Relaxed point defects in CdPbTeO6 (P312)

Each is one defect in a periodic cell, named by the atoms that it adds and removes. Nearby atoms may have rearranged, and its site needn't be the most stable one. Unless it was free, the lattice is the bulk crystal's, which may come from another functional.

One O vacancy (Cd8O47Pb8Te8), relaxed in r2SCAN:
71
Lattice="10.8326 0 0 -16.2489 -9.3813 0 2.7081 -4.6907 -9.5464" pbc="T T T"
Cd 0.019 -9.334 -9.53
O -6.179 -11.185 -8.262
O -3.452 -9.249 -8.282
O 4.284 -7.889 -8.278
O 1.865 -6.471 -8.269
O 7.435 -6.418 -8.349
O -3.735 -12.521 -8.227
O 1.929 -9.249 -8.181
O -1.078 -7.837 -8.197
O 10.139 -4.559 -8.244
O -9.215 -12.452 -8.094
O -0.742 -11.232 -8.134
Pb 5.322 -5.985 -7.692
Pb -7.996 -10.898 -7.166
Pb -2.675 -10.941 -7.197
Te -2.764 -7.784 -7.177
Pb 0.005 -6.294 -7.158
Te -5.358 -12.543 -7.13
Te 2.756 -7.799 -7.13
Te -10.678 -12.358 -6.83
O -4.405 -7.608 -6.245
O -4.509 -11.158 -6.071
O 3.596 -6.424 -6.135
O 3.83 -3.145 -6.062
O 9.268 -3.077 -6.068
O -7.332 -9.224 -6.016
O -2.035 -9.232 -6.04
O 1.134 -7.737 -6.04
O -1.842 -6.479 -6.046
O 0.775 -4.58 -6.04
O 6.195 -4.502 -5.953
O -9.863 -10.983 -5.88
Cd -5.33 -9.211 -4.891
Cd -0.079 -9.246 -4.751
Cd -2.709 -4.772 -4.779
Cd 2.719 -4.799 -4.782
O -8.955 -9.203 -3.499
O -6.561 -7.767 -3.454
O -0.802 -4.546 -3.469
O 1.592 -3.111 -3.467
O 6.984 -3.147 -3.496
O 4.56 -1.769 -3.476
O 10.01 -1.733 -3.507
O -3.503 -9.223 -3.418
O -1.158 -7.776 -3.373
O -3.593 -6.498 -3.397
O 1.799 -6.45 -3.449
O 4.605 -4.555 -3.429
Pb 8.096 -1.582 -2.54
Te -8.183 -7.818 -2.389
Pb -5.462 -6.267 -2.354
Te -0.024 -3.116 -2.397
Te 5.399 -3.143 -2.364
Pb 2.695 -1.582 -2.416
Te -2.762 -7.838 -2.272
Pb -0.06 -6.235 -2.34
O -7.49 -9.276 -1.328
O -9.779 -7.757 -1.275
O -7.319 -6.488 -1.266
O -4.679 -4.562 -1.271
O 0.703 -4.535 -1.278
O 3.797 -3.055 -1.271
O -1.634 -3.029 -1.326
O 0.841 -1.763 -1.292
O 6.298 -1.782 -1.335
O -12.86 -9.268 -1.183
O -4.381 -7.793 -1.19
O -1.905 -6.462 -1.202
Cd 10.609 -0.076 -0.128
Cd -8.127 -4.697 -0.003
Cd 5.515 -0.019 -0.021
